Relaxed structures from a DFT study of amorphous CoAl; melt-quenched, begun with parallel moments

They can include metastable forms, forms that only their symmetry keeps from distorting, and reference structures, such as a clean host or a free molecule. Many lattices were held, and may come from another functional. Learned potentials proposed many of the starting structures, and made any amorphous part.

A cell of the glass (70 Al and 70 Co atoms, net moment 26.5 μB), relaxed in PBEsol with its volume free:
140
Lattice="11.9387 0 0 0 11.9387 0 0 0 11.9387" pbc="T T T"
Co 1.673 8.281 0.218
Co 11.35 3.943 0.31
Al 4.842 4.331 0.305
Al 0.603 6.049 0.308
Co 3.489 0.765 0.699
Al 9.663 6.092 0.669
Al 9.854 2.016 0.821
Co 1.221 2.226 0.828
Al 0.02 10.082 0.826
Co 7.164 5.385 0.951
Al 7.367 3.012 1.082
Co 5.048 6.591 1.054
Co 8.435 7.998 1.124
Al 7.574 10.261 1.358
Co 3.007 5.652 1.474
Co 11.322 7.766 1.543
Al 11.851 0.602 1.624
Al 3.481 8.225 1.582
Co 7.242 0.671 1.66
Al 3.116 3.084 1.82
Co 9.697 11.682 1.801
Co 5.235 2.374 1.914
Co 9.294 4.109 1.925
Al 5.133 11.623 1.898
Co 1.078 4.309 1.983
Co 5.664 9.042 1.967
Al 2.166 11.424 2.111
Al 9.871 9.377 2.319
Co 11.33 2.85 2.6
Co 1.317 6.71 2.617
Al 11.079 5.48 2.727
Al 6.709 7.015 2.682
Al 5.036 4.798 2.898
Co 9.087 6.667 3.032
Co 8.64 2.018 3.066
Al 1.494 8.982 3.077
Co 3.844 10.035 3.184
Co 11.839 10.688 3.215
Co 3.587 0.843 3.455
Co 4.011 6.982 3.529
Co 7.852 8.98 3.461
Al 7.673 4.545 3.584
Al 1.498 2.27 3.66
Co 2.495 4.83 3.661
Al 10.663 0.836 3.769
Co 6.238 10.775 3.801
Al 8.314 11.641 3.768
Al 6.259 1.594 3.871
Al 11.093 7.829 4.109
Co 3.991 2.994 4.273
Al 9.887 3.395 4.445
Co 9.904 10.108 4.523
Al 5.635 8.618 4.557
Al 0.318 4.494 4.73
Al 1.848 11.254 4.674
Co 6.287 6.242 4.919
Al 1.949 6.976 4.964
Co 3.181 9.056 5.048
Co 5.929 3.88 5.238
Al 4.456 11.391 5.155
Al 4.037 5.246 5.281
Al 8.584 7.485 5.269
Co 10.235 5.65 5.395
Co 11.826 2.046 5.495
Co 0.735 9.193 5.462
Co 9.389 1.041 5.686
Co 7.751 2.568 5.663
Co 7.701 9.679 5.731
Al 11.44 11.354 5.805
Al 2.824 1.484 5.858
Co 2.121 3.733 5.927
Co 5.251 1.673 6.1
Al 6.928 11.935 6.063
Al 7.977 5.037 6.321
Co 10.314 9.04 6.429
Al 11.719 7.154 6.624
Al 4.243 7.649 6.644
Co 5.273 9.806 6.665
Co 6.64 7.693 6.83
Al 10.187 3.34 7.024
Co 1.337 0.117 7.105
Co 0.272 4.822 7.139
Co 5.322 5.554 7.13
Al 2.883 10.068 7.076
Co 4.001 3.418 7.162
Al 9.158 10.996 7.165
Co 1.923 7.811 7.345
Al 2.703 5.563 7.524
Co 10.743 0.856 7.598
Al 6.355 3.365 7.635
Al 0.62 2.465 7.708
Al 4.769 0.031 7.773
Al 8.287 1.627 7.922
Al 0.425 9.765 7.886
Al 8.571 8.492 7.967
Al 9.982 5.84 8.098
Co 6.968 10.374 8.067
Al 2.81 1.577 8.594
Al 7.039 6.015 8.637
Co 8.522 4.037 8.721
Co 10.909 7.974 8.772
Co 4.196 7.052 8.975
Co 1.965 3.878 9.079
Co 2.414 11.105 9.13
Al 0.729 6.124 9.176
Co 0.274 0.319 9.289
Co 5.145 2.192 9.317
Co 11.213 4.017 9.276
Al 4.326 4.55 9.318
Al 4.822 9.774 9.273
Co 6.545 8.102 9.447
Co 8.895 11.855 9.37
Al 6.548 0.204 9.635
Al 10.469 10.254 9.581
Al 2.33 8.55 9.667
Al 10.142 1.882 9.759
Co 4.101 0.19 10.238
Al 7.678 9.969 10.333
Al 6.659 3.955 10.36
Co 7.856 2.049 10.516
Co 10.673 5.934 10.486
Al 9.135 7.871 10.506
Co 0.736 10.157 10.481
Al 0.549 2.549 10.555
Co 5.591 6.086 10.735
Co 7.964 6.003 10.817
Al 3.303 2.451 10.988
Al 11.597 8.117 11.02
Al 9.238 4.013 11.085
Al 3.118 6.322 11.063
Co 4.369 8.312 11.166
Al 1.57 0.275 11.336
Co 10.999 0.135 11.363
Co 1.993 4.275 11.594
Al 8.526 0.098 11.666
Al 5.722 1.38 11.735
Al 3.225 10.289 11.685
Co 5.701 10.708 11.678
Al 6.575 8.055 11.81
Co 9.7 9.861 11.83

A cell of the glass (70 Al and 70 Co atoms, net moment 25.6 μB), relaxed in PBEsol with its volume free:
140
Lattice="11.9225 0 0 0 11.9225 0 0 0 11.9225" pbc="T T T"
Co 1.67 8.27 0.217
Co 11.335 3.938 0.31
Al 4.835 4.326 0.305
Al 0.602 6.041 0.308
Co 3.484 0.764 0.698
Al 9.651 6.083 0.668
Al 9.842 2.014 0.82
Co 1.219 2.223 0.827
Al 0.02 10.068 0.825
Co 7.154 5.377 0.95
Al 7.358 3.006 1.08
Co 5.042 6.582 1.052
Co 8.424 7.987 1.123
Al 7.563 10.247 1.356
Co 3.003 5.645 1.472
Co 11.307 7.755 1.542
Al 11.836 0.601 1.623
Al 3.477 8.214 1.579
Co 7.232 0.669 1.659
Al 3.111 3.08 1.817
Co 9.684 11.666 1.799
Co 5.228 2.371 1.911
Co 9.282 4.103 1.922
Al 5.126 11.607 1.896
Co 1.077 4.303 1.98
Co 5.656 9.029 1.965
Al 2.164 11.408 2.108
Al 9.857 9.363 2.315
Co 11.315 2.846 2.597
Co 1.315 6.7 2.613
Al 11.065 5.472 2.723
Al 6.7 7.006 2.678
Al 5.028 4.792 2.894
Co 9.074 6.658 3.027
Co 8.629 2.015 3.061
Al 1.492 8.969 3.074
Co 3.839 10.02 3.181
Co 11.823 10.673 3.211
Co 3.582 0.841 3.451
Co 4.006 6.973 3.524
Co 7.841 8.967 3.456
Al 7.662 4.538 3.578
Al 1.497 2.268 3.655
Co 2.492 4.824 3.657
Al 10.649 0.835 3.764
Co 6.229 10.76 3.795
Al 8.303 11.625 3.762
Al 6.25 1.592 3.865
Al 11.078 7.818 4.103
Co 3.986 2.989 4.267
Al 9.874 3.39 4.438
Co 9.892 10.095 4.517
Al 5.627 8.606 4.551
Al 0.319 4.487 4.724
Al 1.846 11.238 4.667
Co 6.278 6.233 4.913
Al 1.947 6.966 4.957
Co 3.177 9.044 5.041
Al 4.451 11.375 5.148
Co 5.921 3.874 5.231
Al 4.031 5.238 5.273
Al 8.573 7.475 5.261
Co 10.222 5.643 5.389
Co 11.809 2.043 5.487
Co 0.735 9.181 5.455
Co 9.376 1.04 5.678
Co 7.74 2.565 5.655
Co 7.691 9.666 5.723
Al 2.821 1.482 5.85
Al 11.424 11.339 5.797
Co 2.119 3.728 5.919
Co 5.244 1.671 6.091
Al 6.918 11.918 6.054
Al 7.966 5.03 6.312
Co 10.3 9.028 6.419
Al 11.704 7.145 6.615
Al 4.237 7.639 6.635
Co 5.266 9.793 6.657
Co 6.631 7.682 6.82
Al 10.173 3.335 7.014
Co 1.335 0.117 7.095
Co 0.272 4.816 7.129
Co 5.315 5.547 7.12
Al 2.878 10.055 7.067
Co 3.996 3.413 7.151
Al 9.146 10.981 7.155
Co 1.92 7.8 7.335
Al 2.699 5.555 7.514
Co 10.729 0.855 7.587
Al 6.347 3.36 7.624
Al 0.62 2.462 7.698
Al 4.763 0.031 7.763
Al 8.277 1.624 7.911
Al 0.425 9.752 7.876
Al 8.559 8.481 7.956
Al 9.969 5.832 8.087
Co 6.959 10.361 8.056
Al 2.807 1.575 8.582
Al 7.03 6.006 8.626
Co 8.51 4.032 8.709
Co 10.894 7.963 8.76
Co 4.19 7.042 8.963
Co 1.962 3.873 9.067
Co 2.41 11.09 9.117
Al 0.727 6.116 9.163
Co 0.273 0.318 9.277
Co 5.138 2.189 9.304
Co 11.198 4.012 9.263
Al 4.32 4.544 9.305
Al 4.815 9.762 9.261
Co 6.536 8.091 9.434
Co 8.883 11.839 9.358
Al 6.54 0.205 9.622
Al 10.455 10.24 9.569
Al 10.128 1.88 9.745
Al 2.327 8.539 9.654
Co 4.096 0.19 10.224
Al 6.65 3.95 10.346
Al 7.668 9.956 10.318
Co 7.845 2.047 10.501
Al 0.548 2.546 10.541
Co 10.658 5.926 10.471
Al 9.122 7.86 10.491
Co 0.734 10.143 10.467
Co 5.584 6.078 10.721
Co 7.952 5.995 10.804
Al 3.298 2.448 10.973
Al 3.114 6.313 11.048
Al 11.581 8.106 11.006
Al 9.225 4.008 11.07
Co 4.364 8.3 11.15
Co 10.984 0.135 11.348
Al 1.568 0.275 11.32
Co 1.99 4.269 11.578
Al 8.514 0.099 11.65
Al 5.714 1.377 11.72
Al 3.221 10.275 11.668
Co 5.693 10.693 11.662
Al 6.564 8.044 11.793
Co 9.686 9.848 11.814

A cell of the glass (70 Al and 70 Co atoms, net moment 26.5 μB), relaxed in PBEsol with its volume free:
140
Lattice="11.9506 0 0 0 11.9506 0 0 0 11.9506" pbc="T T T"
Al 4.606 7.42 0.128
Al 2.637 2.471 0.153
Al 3.053 5.083 0.256
Co 5.677 5.32 0.296
Al 8.151 8.729 0.441
Al 0.703 9.531 0.382
Co 10.678 11.251 0.5
Co 2.675 11.395 0.467
Co 8.558 1.364 0.586
Al 4.76 0.93 0.697
Co 7.939 5.466 0.685
Co 10.652 5.502 0.699
Al 0.328 3.646 0.81
Al 4.711 10.107 0.932
Co 6.663 11.339 1.044
Co 4.706 3.364 1.222
Co 2.303 7.567 1.168
Al 7.431 3.369 1.581
Co 6.593 7.295 1.633
Co 9.923 3.475 1.9
Co 11.763 7.418 1.942
Al 8.796 11.303 1.913
Al 9.328 7.059 1.953
Al 11.17 1.174 2.082
Co 3.914 6.077 2.08
Co 0.651 11.185 2.153
Al 1.329 5.643 2.349
Al 10.7 9.524 2.271
Al 2.408 0.819 2.399
Co 6.473 1.418 2.384
Co 2.206 3.369 2.367
Al 6.806 9.592 2.589
Co 3.099 10.291 2.684
Al 5.888 5.148 2.819
Al 4.503 8.223 2.779
Al 1.221 8.953 2.968
Al 8.807 1.603 3.091
Co 8.281 5.244 3.093
Co 10.857 5.486 3.108
Al 4.459 2.329 3.341
Al 5.113 11.497 3.335
Al 11.903 3.385 3.468
Co 2.499 7.245 3.794
Al 7.072 7.448 3.928
Co 10.317 11.326 3.889
Co 7.451 11.625 3.897
Co 0.783 1.204 4.031
Al 3.357 4.882 4.015
Al 7.255 3.239 4.148
Al 1.431 10.969 4.445
Co 9.627 3.843 4.515
Co 3.331 0.517 4.626
Co 1.171 5.034 4.635
Co 4.839 6.585 4.565
Al 0.169 7.129 4.564
Co 2.484 2.797 4.726
Al 9.534 6.609 4.71
Al 8.469 9.683 4.814
Co 6.041 1.349 4.971
Al 10.645 1.555 4.969
Co 5.187 3.859 4.957
Al 3.597 9.216 4.974
Co 6.07 9.419 4.979
Al 11.088 9.479 5.308
Al 6.934 5.451 5.418
Co 8.357 1.621 5.494
Co 0.254 2.971 5.812
Co 1.332 8.874 5.815
Al 2.591 6.831 6.147
Al 4.931 11.395 6.052
Al 11.349 5.132 6.214
Co 8.045 7.715 6.188
Co 0.029 11.574 6.226
Al 4.261 2.206 6.337
Co 7.29 11.581 6.266
Al 9.586 11.591 6.268
Al 1.788 1.214 6.39
Al 5.649 7.529 6.478
Co 7.045 3.372 6.601
Al 2.08 4.183 6.611
Co 8.95 5.376 6.606
Co 9.848 3.209 6.789
Co 10.7 7.466 6.755
Al 4.667 4.991 6.857
Al 2.405 10.634 7.029
Co 4.431 9.362 7.311
Al 6.958 9.552 7.289
Al 6.441 1.334 7.65
Al 11.36 1.58 7.631
Co 8.844 1.346 7.803
Al 9.468 9.341 7.765
Co 6.651 5.69 7.859
Al 0.172 9.67 7.923
Co 3.635 0.502 7.951
Co 4.052 6.989 8.105
Co 2.258 8.396 8.203
Co 0.363 3.826 8.295
Al 8.522 6.921 8.441
Co 10.517 11.443 8.39
Co 1.114 0.178 8.485
Al 8.369 4.083 8.487
Co 10.489 5.411 8.452
Co 3.035 4.948 8.596
Al 2.613 2.603 8.733
Co 5.717 3.611 8.733
Al 0.981 6.236 8.702
Al 5.45 11.042 8.674
Co 6.302 7.901 8.866
Co 8.046 11.167 8.864
Co 10.164 2.825 9.284
Al 10.839 7.644 9.379
Co 7.601 2.206 9.668
Al 4.225 8.757 9.715
Al 4.786 1.504 9.791
Al 5.049 5.791 9.876
Al 2.281 10.581 9.876
Co 8.694 8.75 10.017
Al 0.427 2.153 10.056
Co 0.923 8.522 10.089
Al 9.618 0.732 10.288
Co 7.269 4.995 10.3
Al 10.885 10.14 10.32
Co 2.551 0.875 10.382
Co 1.649 4.417 10.437
Co 2.763 6.805 10.389
Co 3.971 3.661 10.511
Al 11.253 4.549 10.501
Al 6.553 9.718 10.637
Co 4.588 11.234 10.84
Al 6.921 0.351 10.866
Al 9.216 6.428 10.963
Co 6.833 7.182 11.032
Al 6.169 3.141 11.277
Al 8.969 3.558 11.376
Co 8.665 10.789 11.395
Al 0.597 6.669 11.639
Co 2.973 9.139 11.647
Al 0.662 0.412 11.847
Co 10.802 2.08 11.817
Co 10.518 8.303 11.922

A cell of the glass (70 Al and 70 Co atoms, net moment 29.2 μB), relaxed in PBEsol with its volume free:
140
Lattice="11.934 0 0 0 11.934 0 0 0 11.934" pbc="T T T"
Al 0.595 6.485 0.077
Co 1.797 8.739 0.073
Al 10.968 11.042 0.129
Co 5.175 3.248 0.251
Co 1.371 11.478 0.279
Co 1.416 2.218 0.64
Al 9.12 3.184 0.675
Co 7.196 4.684 0.776
Co 10.496 7.543 0.791
Co 8.997 10.319 1.244
Co 4.026 8.432 1.381
Al 3.168 0.715 1.452
Co 10.648 4.873 1.461
Co 3.027 6.02 1.52
Co 6.812 8.954 1.53
Al 8.279 6.846 1.616
Al 11.213 2.455 1.748
Al 6.894 2.481 1.825
Al 5.719 6.85 1.788
Co 11.838 9.443 1.764
Co 4.865 10.81 1.771
Co 9.136 1.043 1.922
Co 3.308 3.078 1.923
Al 2.425 10.205 1.956
Al 7.143 11.624 1.997
Al 1.185 4.51 2.102
Co 5.014 4.703 2.15
Al 1.788 7.874 2.339
Al 0.612 0.261 2.492
Al 11.453 6.646 2.727
Co 5.155 1.088 2.761
Co 9.609 8.444 2.834
Co 9.007 3.31 3.026
Al 7.249 4.868 3.209
Al 10.265 10.927 3.208
Co 0.928 2.551 3.412
Co 9.403 5.87 3.375
Al 5.305 8.993 3.435
Co 3.951 6.902 3.502
Co 3.125 4.617 3.722
Al 7.831 9.71 3.667
Co 10.677 1.349 3.766
Al 5.16 3.15 3.822
Co 7.03 7.266 3.836
Al 11.041 4.106 3.948
Co 1.224 10.277 3.906
Co 1.485 6.339 4.036
Al 3.507 11.483 4.047
Al 7.72 1.333 4.059
Co 5.966 11.218 4.058
Al 11.452 8.643 4.221
Al 2.898 2.143 4.474
Al 2.95 8.743 4.595
Al 5.346 5.525 4.827
Co 1.192 0.515 4.999
Al 9.071 7.533 5.108
Al 8.886 4.876 5.344
Co 11.355 6.34 5.276
Co 9.286 2.578 5.373
Al 1.411 4.214 5.378
Co 9.46 9.843 5.351
Al 5.353 1.198 5.505
Co 6.703 3.535 5.552
Co 4.996 7.807 5.602
Al 9.66 0.254 5.715
Al 11.609 2.114 5.799
Co 6.999 8.957 5.823
Co 7.41 11.338 5.796
Al 3.021 6.36 5.897
Co 1.134 8.191 5.895
Al 11.752 10.518 5.883
Co 3.957 3.713 6.003
Co 2.243 10.541 6.021
Al 4.965 10.402 6.138
Co 7.117 6.449 6.295
Co 3.211 0.695 6.395
Co 11.201 4.373 6.457
Co 10.889 8.319 6.71
Al 7.591 1.533 6.852
Co 1.522 2.49 7.133
Co 3.194 8.569 7.119
Al 7.608 4.404 7.501
Al 5.081 5.585 7.481
Al 0.698 6.505 7.507
Al 0.83 0.202 7.625
Al 9.732 2.904 7.637
Al 9.935 6.245 7.555
Al 8.612 8.614 7.588
Co 9.96 10.678 7.551
Al 5.443 2.901 7.708
Co 5.43 0.401 7.889
Al 2.642 4.395 7.934
Al 5.511 8.309 7.909
Co 0.994 9.644 7.862
Al 3.282 10.844 8.12
Al 7.471 10.828 8.084
Co 3.152 6.701 8.487
Al 3.289 1.719 8.556
Al 11.718 4.292 8.753
Al 7.372 6.593 8.784
Co 11.561 1.926 8.859
Al 9.428 0.554 8.972
Co 7.633 2.532 8.963
Al 10.918 9.046 8.984
Co 9.05 4.895 9.274
Al 5.407 10.576 9.594
Co 11.433 11.364 9.642
Co 5.214 6.616 9.693
Co 9.295 7.474 9.689
Al 1.33 7.917 9.654
Co 7.063 8.8 9.686
Co 3.604 8.928 9.689
Co 1.692 3.167 9.799
Co 4.126 4.356 9.827
Co 11.291 6.432 9.82
Co 5.425 2.041 9.913
Co 1.565 5.533 9.873
Co 7.088 0.348 9.966
Co 9.062 10.294 10.031
Al 1.573 10.364 10.131
Al 9.621 2.824 10.18
Co 3.565 11.924 10.229
Al 6.62 4.36 10.251
Al 1.186 0.982 10.381
Al 3.389 2.149 11.136
Al 3.236 6.946 11.137
Co 7.253 6.59 11.243
Co 11.497 8.853 11.229
Co 7.306 2.305 11.396
Al 11.862 3.849 11.43
Al 9.524 5.678 11.444
Al 5.533 8.251 11.43
Co 11.042 1.465 11.451
Al 8.824 0.427 11.606
Al 8.69 8.544 11.631
Al 7.077 10.446 11.573
Al 3.703 10.219 11.741
Al 2.672 4.416 11.786
Co 5.048 5.55 11.832
Al 5.478 0.642 11.925

A cell of the glass (70 Al and 70 Co atoms, net moment 28.3 μB), relaxed in PBEsol with its volume free:
140
Lattice="11.9233 0 0 0 11.9233 0 0 0 11.9233" pbc="T T T"
Al 0.595 6.479 0.076
Co 1.794 8.731 0.073
Al 10.959 11.033 0.129
Co 5.17 3.244 0.251
Co 1.37 11.468 0.279
Co 1.415 2.216 0.64
Al 9.111 3.181 0.674
Co 7.191 4.68 0.774
Co 10.487 7.536 0.79
Co 8.989 10.309 1.243
Co 4.021 8.425 1.38
Al 3.165 0.715 1.451
Co 10.64 4.869 1.46
Co 3.025 6.013 1.519
Co 6.805 8.946 1.529
Al 8.271 6.841 1.614
Al 11.202 2.453 1.747
Al 6.888 2.479 1.823
Al 5.713 6.844 1.786
Co 11.827 9.433 1.762
Co 4.86 10.801 1.769
Co 9.128 1.041 1.919
Co 3.306 3.076 1.921
Al 2.423 10.195 1.955
Al 7.137 11.613 1.995
Al 1.184 4.506 2.1
Co 5.01 4.699 2.147
Al 1.787 7.866 2.336
Al 0.611 0.261 2.49
Al 11.442 6.64 2.724
Co 5.15 1.088 2.759
Co 9.601 8.436 2.831
Co 8.998 3.307 3.024
Al 7.242 4.864 3.206
Al 10.256 10.917 3.205
Co 0.927 2.549 3.409
Co 9.395 5.865 3.37
Al 5.3 8.985 3.431
Co 3.948 6.896 3.498
Co 3.123 4.613 3.719
Al 7.824 9.701 3.663
Co 10.667 1.348 3.763
Al 5.155 3.147 3.818
Co 7.024 7.259 3.833
Al 11.031 4.103 3.944
Co 1.224 10.268 3.903
Co 1.484 6.334 4.032
Al 3.504 11.473 4.043
Al 7.713 1.331 4.055
Co 5.96 11.208 4.054
Al 11.442 8.635 4.218
Al 2.896 2.141 4.47
Al 2.947 8.735 4.591
Al 5.341 5.521 4.823
Co 1.191 0.515 4.996
Al 9.062 7.526 5.103
Al 8.877 4.871 5.339
Co 11.345 6.334 5.272
Co 9.451 9.834 5.346
Co 9.277 2.575 5.368
Al 1.409 4.21 5.373
Al 5.349 1.196 5.5
Co 6.697 3.532 5.547
Co 4.992 7.799 5.597
Al 9.651 0.254 5.71
Al 11.598 2.112 5.795
Co 6.993 8.949 5.817
Co 7.403 11.327 5.791
Al 3.019 6.355 5.892
Co 1.134 8.183 5.89
Al 11.741 10.508 5.879
Co 3.953 3.711 5.997
Co 2.241 10.531 6.015
Al 4.96 10.393 6.132
Co 7.111 6.443 6.289
Co 3.208 0.694 6.389
Co 11.19 4.369 6.451
Co 10.88 8.312 6.703
Al 7.584 1.531 6.846
Co 1.52 2.487 7.127
Co 3.191 8.562 7.111
Al 7.602 4.4 7.495
Al 5.076 5.58 7.474
Al 9.926 6.239 7.549
Al 0.697 6.499 7.501
Co 9.949 10.668 7.543
Al 0.829 0.203 7.618
Al 9.723 2.902 7.63
Al 8.604 8.606 7.581
Al 5.438 2.898 7.701
Co 5.425 0.402 7.882
Al 2.64 4.391 7.927
Al 5.506 8.302 7.901
Co 0.994 9.635 7.855
Al 3.278 10.836 8.112
Al 7.463 10.818 8.077
Al 3.286 1.717 8.548
Co 3.149 6.696 8.479
Al 11.708 4.289 8.745
Al 7.365 6.587 8.777
Co 11.551 1.925 8.852
Al 9.418 0.553 8.963
Co 7.626 2.53 8.955
Al 10.909 9.038 8.976
Co 9.042 4.891 9.266
Al 1.328 7.909 9.646
Al 5.402 10.566 9.586
Co 11.422 11.355 9.634
Co 5.209 6.61 9.685
Co 9.287 7.468 9.68
Co 7.056 8.791 9.678
Co 3.6 8.92 9.68
Co 1.691 3.164 9.79
Co 4.123 4.351 9.819
Co 11.281 6.426 9.811
Co 5.42 2.039 9.904
Co 1.564 5.528 9.864
Co 7.082 0.348 9.956
Co 9.054 10.285 10.022
Al 1.571 10.354 10.121
Al 9.612 2.822 10.171
Al 6.614 4.357 10.244
Co 3.562 11.914 10.22
Al 1.185 0.982 10.372
Al 3.387 2.147 11.127
Al 3.233 6.939 11.127
Co 7.246 6.585 11.233
Co 11.486 8.844 11.219
Co 11.031 1.464 11.441
Co 7.3 2.303 11.385
Al 11.851 3.845 11.42
Al 9.515 5.674 11.434
Al 5.527 8.244 11.42
Al 8.816 0.426 11.594
Al 8.683 8.536 11.62
Al 7.071 10.436 11.562
Al 3.699 10.209 11.731
Al 2.67 4.411 11.775
Co 5.044 5.545 11.822
Al 5.473 0.641 11.914
